Relaxed structures: Pm-3m FeCo(110) on P63/mmc PtSn(10-10)

2 cells of FeCo(110) on 1 of PtSn(10-10), with [1-10] along [1-210]; the film is strained by +3.2% and −3.4% in the plane and +0.1% along its normal. The learned potential PET-MAD placed the film on the substrate, for up to three pairs of terminations. DFT then relaxed up to 6 Å on each side of the interface, with the rest of the substrate held and the rest of the film rigid, and the same atoms of each slab alone.

The interface (12 Co, 12 Fe, 8 Pt and 8 Sn atoms), relaxed in r2SCAN+rVV10:
40
Lattice="4.1281 0 0 0 5.4663 0 0 0 38.4" pbc="T T F"
Sn 4.127 1.37 6.951
Pt 2.061 2.757 8.007
Pt 2.06 5.452 8.011
Sn 4.127 4.101 9.145
Sn 2.066 1.369 10.343
Pt 4.127 2.734 11.524
Pt 4.126 5.465 11.522
Sn 2.064 4.1 12.698
Sn 0 1.367 13.889
Pt 2.064 0.018 15.065
Pt 2.065 2.741 15.069
Sn 0.001 4.072 16.241
Sn 2.066 1.494 17.474
Pt 0.002 0.025 18.468
Pt 0.002 2.636 18.988
Sn 2.067 4.217 19.41
Fe 0.024 1.218 21.248
Co 2.091 2.586 21.443
Fe 0.018 4.017 21.367
Co 2.089 5.388 21.602
Co 0.028 2.614 23.384
Fe 2.092 3.972 23.428
Co 0.028 5.362 23.414
Fe 2.091 1.277 23.45
Fe 0.028 1.257 25.425
Co 2.092 2.625 25.445
Fe 0.028 3.988 25.414
Co 2.091 5.354 25.44
Fe 2.094 1.256 27.44
Co 0.03 2.623 27.44
Fe 2.094 3.989 27.44
Co 0.03 5.356 27.44
Fe 0.03 1.256 29.441
Co 2.094 2.623 29.441
Fe 0.03 3.989 29.441
Co 2.094 5.356 29.441
Fe 2.094 1.256 31.442
Co 0.03 2.623 31.442
Fe 2.094 3.989 31.442
Co 0.03 5.356 31.442

The strained slab of Pm-3m FeCo(110) alone (12 Co and 12 Fe atoms), relaxed in r2SCAN+rVV10:
24
Lattice="4.1281 0 0 0 5.4663 0 0 0 23.04" pbc="T T F"
Fe 0.393 1.179 6.481
Fe 0.393 3.912 6.481
Co 2.457 2.545 6.567
Co 2.457 5.278 6.567
Fe 2.458 1.179 8.479
Co 0.394 2.545 8.501
Fe 2.458 3.912 8.479
Co 0.394 5.278 8.501
Fe 0.392 1.179 10.509
Co 2.455 2.545 10.517
Fe 0.392 3.912 10.509
Co 2.455 5.278 10.517
Fe 2.457 1.179 12.521
Co 0.392 2.545 12.521
Fe 2.457 3.912 12.521
Co 0.392 5.278 12.521
Fe 0.392 1.179 14.522
Co 2.457 2.545 14.522
Fe 0.392 3.912 14.522
Co 2.457 5.278 14.522
Fe 2.457 1.179 16.523
Co 0.392 2.545 16.523
Fe 2.457 3.912 16.523
Co 0.392 5.278 16.523
